Relaxed crystal structures

TiSi15C16 (I-43m), relaxed in r2SCAN:
{"group": "I-43m", "cell": {"a": 8.76}, "sites": [["Ti", "2a", 0, 0, 0], ["Si", "6b", 0, 0.5, 0.5], ["Si", "24g", 0.2513, 0.2513, 0.0002], ["C", "8c", 0.1323, 0.1323, 0.1323], ["C", "24g", 0.3759, 0.3759, 0.1249]]}

TiSi15C16 (P3m1), relaxed in r2SCAN:
{"group": "P3m1", "cell": {"a": 6.189, "c": 10.134}, "sites": [["Ti", "1a", 0, 0, -0.0021], ["Si", "3d", 0.4996, 0.5004, 0], ["Si", "1a", 0, 0, 0.5001], ["Si", "3d", 0.5002, 0.4998, 0.5001], ["Si", "1c", "2/3", "1/3", 0.2499], ["Si", "3d", 0.1671, 0.8329, 0.2517], ["Si", "1c", "2/3", "1/3", 0.7499], ["Si", "3d", 0.1681, 0.8319, 0.7487], ["C", "1a", 0, 0, 0.1977], ["C", "3d", 0.4998, 0.5002, 0.1884], ["C", "1a", 0, 0, 0.6894], ["C", "3d", 0.5007, 0.4993, 0.6871], ["C", "1c", "2/3", "1/3", 0.4375], ["C", "3d", 0.1673, 0.8327, 0.4394], ["C", "1c", "2/3", "1/3", 0.9382], ["C", "3d", 0.1752, 0.8248, 0.9338]]}

VAlSi14C16 (P3m1), relaxed in r2SCAN:
{"group": "P3m1", "cell": {"a": 6.196, "c": 10.119}, "sites": [["V", "1a", 0, 0, -0.0008], ["Si", "3d", 0.5012, 0.4988, 0.0048], ["Si", "1a", 0, 0, 0.4979], ["Si", "3d", 0.5011, 0.4989, 0.5004], ["Al", "1c", "2/3", "1/3", 0.2525], ["Si", "3d", 0.171, 0.829, 0.2489], ["Si", "1c", "2/3", "1/3", 0.7503], ["Si", "3d", 0.1671, 0.8329, 0.7485], ["C", "1a", 0, 0, 0.1886], ["C", "3d", 0.4948, 0.5052, 0.1869], ["C", "1a", 0, 0, 0.688], ["C", "3d", 0.4995, 0.5005, 0.6899], ["C", "1c", "2/3", "1/3", 0.4486], ["C", "3d", 0.1669, 0.8331, 0.4382], ["C", "1c", "2/3", "1/3", 0.9389], ["C", "3d", 0.1701, 0.8299, 0.9367]]}

TiSi39C40 (Pm), relaxed in r2SCAN:
{"group": "Pm", "cell": {"a": 5.343, "b": 15.435, "c": 10.086, "beta": 90}, "sites": [["Ti", "1a", 0.0015, 0, -0.0065], ["Si", "1a", 0.3349, 0, 0.2507], ["Si", "1a", 0.001, 0, 0.5004], ["Si", "1a", 0.6619, 0, 0.7487], ["C", "1a", 0.0005, 0, 0.1945], ["C", "1a", 0.3356, 0, 0.4391], ["C", "1a", 0.0007, 0, 0.6903], ["C", "1a", 0.6427, 0, 0.9342], ["Si", "2c", 0.4998, 0.102, 0], ["Si", "2c", 0.834, 0.1005, 0.2506], ["Si", "2c", 0.5009, 0.1005, 0.4996], ["Si", "2c", 0.1687, 0.102, 0.749], ["C", "2c", 0.5004, 0.1004, 0.1877], ["C", "2c", 0.8342, 0.1005, 0.439], ["C", "2c", 0.5009, 0.1007, 0.6862], ["C", "2c", 0.175, 0.1086, 0.9341], ["Si", "2c", 0.0006, 0.203, 0.0001], ["Si", "2c", 0.3335, 0.2005, 0.25], ["Si", "2c", 0.0001, 0.2006, 0.4997], ["Si", "2c", 0.6673, 0.2006, 0.7498], ["C", "2c", 0.0002, 0.2007, 0.1876], ["C", "2c", 0.3335, 0.2003, 0.4379], ["C", "2c", -0.0002, 0.201, 0.6866], ["C", "2c", 0.6691, 0.2015, 0.938], ["Si", "2c", 0.5001, 0.301, -0.0002], ["Si", "2c", 0.8332, 0.3005, 0.2501], ["Si", "2c", 0.4999, 0.3003, 0.4999], ["Si", "2c", 0.1667, 0.3007, 0.7501], ["C", "2c", 0.5, 0.3004, 0.1873], ["C", "2c", 0.833, 0.3004, 0.4379], ["C", "2c", 0.5, 0.3003, 0.6874], ["C", "2c", 0.1672, 0.3023, 0.9381], ["Si", "2c", 0, 0.401, 0.0001], ["Si", "2c", 0.333, 0.4002, 0.25], ["Si", "2c", -0.0002, 0.4002, 0.4999], ["Si", "2c", 0.6668, 0.4002, 0.75], ["C", "2c", -0.0002, 0.4003, 0.1875], ["C", "2c", 0.333, 0.4001, 0.4381], ["C", "2c", -0.0002, 0.4003, 0.6872], ["C", "2c", 0.6672, 0.4005, 0.938], ["Si", "1b", 0.4999, 0.5, -0.0001], ["Si", "1b", 0.8329, 0.5, 0.2502], ["Si", "1b", 0.4997, 0.5, 0.5], ["Si", "1b", 0.1666, 0.5, 0.75], ["C", "1b", 0.4998, 0.5, 0.1874], ["C", "1b", 0.8329, 0.5, 0.4381], ["C", "1b", 0.4998, 0.5, 0.6874], ["C", "1b", 0.1671, 0.5, 0.938]]}

TiSi39C40 (Pm), relaxed in r2SCAN:
{"group": "Pm", "cell": {"a": 5.344, "b": 15.438, "c": 10.241, "beta": 100.01}, "sites": [["Ti", "1a", 0.9968, 0, 0.994], ["Si", "1a", 0.4183, 0, 0.2505], ["Si", "1a", 0.8341, 0, 0.5011], ["Si", "1a", 0.2549, 0, 0.7488], ["C", "1a", 0.0646, 0, 0.1944], ["C", "1a", 0.4808, 0, 0.4385], ["C", "1a", 0.8969, 0, 0.6908], ["C", "1a", 0.3362, 0, 0.9344], ["Si", "2c", 0.5008, 0.1021, 0.0002], ["Si", "2c", 0.9163, 0.1006, 0.2507], ["Si", "2c", 0.333, 0.1003, 0.4991], ["Si", "2c", 0.748, 0.102, 0.749], ["C", "2c", 0.5626, 0.1005, 0.1884], ["C", "2c", 0.9787, 0.1004, 0.4386], ["C", "2c", 0.3948, 0.1006, 0.686], ["C", "2c", 0.8033, 0.1088, 0.9341], ["Si", "2c", -0.0006, 0.2031, 0.0004], ["Si", "2c", 0.4165, 0.2006, 0.2502], ["Si", "2c", 0.8331, 0.2006, 0.4996], ["Si", "2c", 0.2494, 0.2005, 0.7496], ["C", "2c", 0.0624, 0.2007, 0.1886], ["C", "2c", 0.4791, 0.2004, 0.4375], ["C", "2c", 0.8958, 0.201, 0.6865], ["C", "2c", 0.3102, 0.2015, 0.9378], ["Si", "2c", 0.5, 0.301, 0.0002], ["Si", "2c", 0.9166, 0.3006, 0.2504], ["Si", "2c", 0.3332, 0.3003, 0.4998], ["Si", "2c", 0.7499, 0.3007, 0.75], ["C", "2c", 0.5627, 0.3004, 0.1883], ["C", "2c", 0.9792, 0.3004, 0.4377], ["C", "2c", 0.3958, 0.3003, 0.6873], ["C", "2c", 0.812, 0.3023, 0.9379], ["Si", "2c", 0, 0.401, 0.0004], ["Si", "2c", 0.4168, 0.4002, 0.2503], ["Si", "2c", 0.8333, 0.4002, 0.4998], ["Si", "2c", 0.2498, 0.4002, 0.7499], ["C", "2c", 0.063, 0.4003, 0.1884], ["C", "2c", 0.4793, 0.4001, 0.4378], ["C", "2c", 0.8958, 0.4003, 0.6872], ["C", "2c", 0.312, 0.4005, 0.9378], ["Si", "1b", 0.5002, 0.5, 0.0003], ["Si", "1b", 0.9168, 0.5, 0.2504], ["Si", "1b", 0.3333, 0.5, 0.4998], ["Si", "1b", 0.7499, 0.5, 0.7499], ["C", "1b", 0.563, 0.5, 0.1883], ["C", "1b", 0.9793, 0.5, 0.4378], ["C", "1b", 0.3959, 0.5, 0.6873], ["C", "1b", 0.8122, 0.5, 0.9378]]}

TiSi39C40 (Cm), relaxed in r2SCAN:
{"group": "Cm", "cell": {"a": 5.344, "b": 15.434, "c": 20.174, "beta": 90}, "sites": [["Ti", "2a", 0.9996, 0, 0.9974], ["Si", "2a", 0.3351, 0, 0.1257], ["Si", "2a", 0.0003, 0, 0.2502], ["Si", "2a", 0.6668, 0, 0.3751], ["Si", "2a", 0.3333, 0, 0.5], ["Si", "2a", 0.6669, 0, 0.6248], ["Si", "2a", -0.0001, 0, 0.75], ["Si", "2a", 0.3383, 0, 0.8741], ["C", "2a", 0.0002, 0, 0.0975], ["C", "2a", 0.3351, 0, 0.2198], ["C", "2a", 0, 0, 0.344], ["C", "2a", 0.6667, 0, 0.4688], ["C", "2a", 0.3334, 0, 0.594], ["C", "2a", 0.6669, 0, 0.7187], ["C", "2a", -0.0001, 0, 0.8448], ["C", "2a", 0.3573, 0, 0.9668], ["Si", "4b", 0.5008, 0.1011, 0], ["Si", "4b", 0.8331, 0.1006, 0.1257], ["Si", "4b", 0.5002, 0.1001, 0.2506], ["Si", "4b", 0.1666, 0.1, 0.3751], ["Si", "4b", 0.8333, 0.1, 0.5], ["Si", "4b", 0.1664, 0.0999, 0.6248], ["Si", "4b", 0.4999, 0.1002, 0.7492], ["Si", "4b", 0.8315, 0.1017, 0.8742], ["C", "4b", 0.5003, 0.1002, 0.0942], ["C", "4b", 0.8331, 0.1004, 0.2198], ["C", "4b", 0.5, 0.1, 0.3443], ["C", "4b", 0.1666, 0.1, 0.4688], ["C", "4b", 0.8332, 0.1, 0.5939], ["C", "4b", 0.1662, 0.0999, 0.7186], ["C", "4b", 0.4997, 0.1003, 0.8425], ["C", "4b", 0.8247, 0.1079, 0.9668], ["Si", "4b", -0.0006, 0.202, 0.0001], ["Si", "4b", 0.3331, 0.2, 0.1256], ["Si", "4b", 0, 0.2001, 0.2506], ["Si", "4b", 0.6667, 0.2, 0.3752], ["Si", "4b", 0.3332, 0.1999, 0.5], ["Si", "4b", 0.6667, 0.2, 0.6247], ["Si", "4b", 0.0002, 0.2002, 0.7493], ["Si", "4b", 0.3329, 0.1999, 0.8745], ["C", "4b", 0, 0.2004, 0.0942], ["C", "4b", 0.3332, 0.1999, 0.2196], ["C", "4b", 0.0001, 0.2001, 0.3443], ["C", "4b", 0.6666, 0.2, 0.4689], ["C", "4b", 0.3331, 0.1999, 0.5939], ["C", "4b", 0.6669, 0.2, 0.7182], ["C", "4b", 0.0006, 0.2005, 0.8428], ["C", "4b", 0.3304, 0.1992, 0.9687]]}

TiSi39C40 (Cm), relaxed in OFR2:
{"group": "Cm", "cell": {"a": 5.356, "b": 15.467, "c": 20.265, "beta": 90}, "sites": [["Ti", "2a", 1.0003, 0, 0.9978], ["Si", "2a", 0.3357, 0, 0.1258], ["Si", "2a", 0.0004, 0, 0.2502], ["Si", "2a", 0.6665, 0, 0.3751], ["Si", "2a", -0.0004, 0, 0.5], ["Si", "2a", 0.6666, 0, 0.6249], ["Si", "2a", -0.0002, 0, 0.7501], ["Si", "2a", 0.3387, 0, 0.8742], ["C", "2a", 0.0009, 0, 0.0976], ["C", "2a", 0.3352, 0, 0.2198], ["C", "2a", -0.0003, 0, 0.344], ["C", "2a", 0.6662, 0, 0.4688], ["C", "2a", -0.0004, 0, 0.5939], ["C", "2a", 0.6668, 0, 0.7187], ["C", "2a", 0.0006, 0, 0.8448], ["C", "2a", 0.3568, 0, 0.9671], ["Si", "4b", 0.5014, 0.1011, 0.0002], ["Si", "4b", 0.8338, 0.1006, 0.1259], ["Si", "4b", 0.5003, 0.1001, 0.2506], ["Si", "4b", 0.1663, 0.1, 0.3751], ["Si", "4b", 0.4995, 0.1, 0.5], ["Si", "4b", 0.166, 0.0999, 0.6249], ["Si", "4b", 0.4999, 0.1001, 0.7492], ["Si", "4b", 0.8323, 0.1016, 0.8743], ["C", "4b", 0.501, 0.1002, 0.0945], ["C", "4b", 0.8332, 0.1005, 0.2199], ["C", "4b", 0.4997, 0.1001, 0.3443], ["C", "4b", 0.1662, 0.1, 0.4688], ["C", "4b", 0.4995, 0.1, 0.594], ["C", "4b", 0.1661, 0.0999, 0.7187], ["C", "4b", 0.5004, 0.1003, 0.8424], ["C", "4b", 0.8261, 0.1076, 0.9671], ["Si", "4b", 0.0008, 0.202, 0.0002], ["Si", "4b", 0.3338, 0.2, 0.1257], ["Si", "4b", 0.0001, 0.2002, 0.2506], ["Si", "4b", 0.6665, 0.2, 0.3752], ["Si", "4b", -0.0003, 0.2, 0.5], ["Si", "4b", 0.6664, 0.2, 0.6248], ["Si", "4b", 0.0001, 0.2002, 0.7493], ["Si", "4b", 0.3338, 0.1999, 0.8744], ["C", "4b", 0.0009, 0.2004, 0.0944], ["C", "4b", 0.3333, 0.1999, 0.2196], ["C", "4b", -0.0001, 0.2001, 0.3442], ["C", "4b", 0.6663, 0.2, 0.4689], ["C", "4b", -0.0003, 0.2, 0.5939], ["C", "4b", 0.6667, 0.2, 0.7184], ["C", "4b", 0.0012, 0.2005, 0.8427], ["C", "4b", 0.3317, 0.1994, 0.9686]]}

TiSi39C40 (Pm), relaxed in OFR2:
{"group": "Pm", "cell": {"a": 5.359, "b": 6.187, "c": 25.319, "beta": 90.02}, "sites": [["Ti", "1a", 0.0028, 0, 0.9987], ["Si", "1a", 0.3322, 0, 0.1006], ["Si", "1a", -0.0022, 0, 0.2002], ["Si", "1a", 0.6642, 0, 0.3004], ["Si", "1a", 0, 0, 0.4003], ["Si", "1a", 0.3323, 0, 0.5001], ["Si", "1a", 0.0003, 0, 0.5999], ["Si", "1a", 0.6712, 0, 0.6997], ["Si", "1a", 0.004, 0, 0.7998], ["Si", "1a", 0.342, 0, 0.899], ["C", "1a", -0.0034, 0, 0.0783], ["C", "1a", 0.3325, 0, 0.1759], ["C", "1a", -0.0029, 0, 0.2752], ["C", "1a", 0.667, 0, 0.3756], ["C", "1a", -0.0012, 0, 0.4752], ["C", "1a", 0.333, 0, 0.5753], ["C", "1a", 0.0043, 0, 0.6747], ["C", "1a", 0.6708, 0, 0.7749], ["C", "1a", 0.0052, 0, 0.8752], ["C", "1a", 0.3578, 0, 0.9731], ["Si", "2c", 0.5023, 0.2525, -0.0002], ["Si", "2c", 0.83, 0.251, 0.1008], ["Si", "2c", 0.4977, 0.2503, 0.2006], ["Si", "2c", 0.1639, 0.2499, 0.3004], ["Si", "2c", 0.5, 0.25, 0.4003], ["Si", "2c", 0.8323, 0.25, 0.5001], ["Si", "2c", 0.5003, 0.2499, 0.5999], ["Si", "2c", 0.1708, 0.2498, 0.6996], ["Si", "2c", 0.5037, 0.2504, 0.7992], ["Si", "2c", 0.8361, 0.2527, 0.8991], ["C", "2c", 0.4974, 0.2504, 0.0752], ["C", "2c", 0.8305, 0.2508, 0.176], ["C", "2c", 0.4967, 0.2501, 0.2755], ["C", "2c", 0.1668, 0.2499, 0.3757], ["C", "2c", 0.4986, 0.25, 0.4752], ["C", "2c", 0.833, 0.25, 0.5752], ["C", "2c", 0.5043, 0.2499, 0.6748], ["C", "2c", 0.1702, 0.2498, 0.7747], ["C", "2c", 0.5043, 0.2508, 0.8738], ["C", "2c", 0.8271, 0.2641, 0.9732], ["Si", "1b", 0.0011, 0.5, 0.0001], ["Si", "1b", 0.3304, 0.5, 0.1005], ["Si", "1b", -0.0026, 0.5, 0.2007], ["Si", "1b", 0.664, 0.5, 0.3005], ["Si", "1b", 0, 0.5, 0.4003], ["Si", "1b", 0.3324, 0.5, 0.5001], ["Si", "1b", 0.0004, 0.5, 0.5999], ["Si", "1b", 0.6709, 0.5, 0.6996], ["Si", "1b", 0.0041, 0.5, 0.7992], ["Si", "1b", 0.3368, 0.5, 0.8994], ["C", "1b", -0.0032, 0.5, 0.0754], ["C", "1b", 0.3305, 0.5, 0.1757], ["C", "1b", -0.003, 0.5, 0.2755], ["C", "1b", 0.6668, 0.5, 0.3757], ["C", "1b", -0.0011, 0.5, 0.4752], ["C", "1b", 0.3331, 0.5, 0.5753], ["C", "1b", 0.0044, 0.5, 0.6748], ["C", "1b", 0.6706, 0.5, 0.7746], ["C", "1b", 0.0051, 0.5, 0.8738], ["C", "1b", 0.3312, 0.5, 0.9748]]}

TiSi39C40 (Pm), relaxed in r2SCAN:
{"group": "Pm", "cell": {"a": 5.344, "b": 6.17, "c": 25.233, "beta": 90}, "sites": [["Ti", "1a", 0.0008, 0, 0.9985], ["Si", "1a", 0.3349, 0, 0.1007], ["Si", "1a", 0.0001, 0, 0.2002], ["Si", "1a", 0.6668, 0, 0.3003], ["Si", "1a", 0, 0, 0.4001], ["Si", "1a", 0.3333, 0, 0.4999], ["Si", "1a", 0, 0, 0.5997], ["Si", "1a", 0.667, 0, 0.6996], ["Si", "1a", 0.0001, 0, 0.7997], ["Si", "1a", 0.3379, 0, 0.8991], ["C", "1a", -0.0001, 0, 0.0786], ["C", "1a", 0.335, 0, 0.176], ["C", "1a", 0.0001, 0, 0.2753], ["C", "1a", 0.6668, 0, 0.3755], ["C", "1a", 0, 0, 0.475], ["C", "1a", 0.3333, 0, 0.5751], ["C", "1a", 0, 0, 0.6746], ["C", "1a", 0.667, 0, 0.7748], ["C", "1a", 0.0002, 0, 0.8753], ["C", "1a", 0.3569, 0, 0.9732], ["Si", "2c", 0.5008, 0.2528, -0.0001], ["Si", "2c", 0.8328, 0.251, 0.1009], ["Si", "2c", 0.5, 0.2503, 0.2006], ["Si", "2c", 0.1666, 0.2499, 0.3004], ["Si", "2c", 0.5, 0.25, 0.4001], ["Si", "2c", 0.8333, 0.25, 0.4999], ["Si", "2c", 0.5, 0.2499, 0.5997], ["Si", "2c", 0.1666, 0.2498, 0.6995], ["Si", "2c", 0.4999, 0.2504, 0.7992], ["Si", "2c", 0.8317, 0.253, 0.8991], ["C", "2c", 0.5002, 0.2504, 0.0753], ["C", "2c", 0.8327, 0.251, 0.176], ["C", "2c", 0.4999, 0.2501, 0.2755], ["C", "2c", 0.1667, 0.2499, 0.3755], ["C", "2c", 0.5, 0.25, 0.475], ["C", "2c", 0.8333, 0.25, 0.5751], ["C", "2c", 0.5, 0.2499, 0.6746], ["C", "2c", 0.1665, 0.2497, 0.7747], ["C", "2c", 0.4996, 0.251, 0.8739], ["C", "2c", 0.8245, 0.2653, 0.9733], ["Si", "1b", -0.0003, 0.5, 0.0002], ["Si", "1b", 0.333, 0.5, 0.1005], ["Si", "1b", -0.0002, 0.5, 0.2007], ["Si", "1b", 0.6667, 0.5, 0.3004], ["Si", "1b", 0, 0.5, 0.4001], ["Si", "1b", 0.3334, 0.5, 0.4999], ["Si", "1b", 0.0001, 0.5, 0.5997], ["Si", "1b", 0.6667, 0.5, 0.6994], ["Si", "1b", 0.0003, 0.5, 0.7991], ["Si", "1b", 0.3324, 0.5, 0.8994], ["C", "1b", -0.0002, 0.5, 0.0755], ["C", "1b", 0.3329, 0.5, 0.1757], ["C", "1b", 0.0002, 0.5, 0.2755], ["C", "1b", 0.6667, 0.5, 0.3755], ["C", "1b", 0, 0.5, 0.475], ["C", "1b", 0.3334, 0.5, 0.5751], ["C", "1b", 0.0001, 0.5, 0.6746], ["C", "1b", 0.6668, 0.5, 0.7745], ["C", "1b", 0.0007, 0.5, 0.8738], ["C", "1b", 0.3291, 0.5, 0.9749]]}
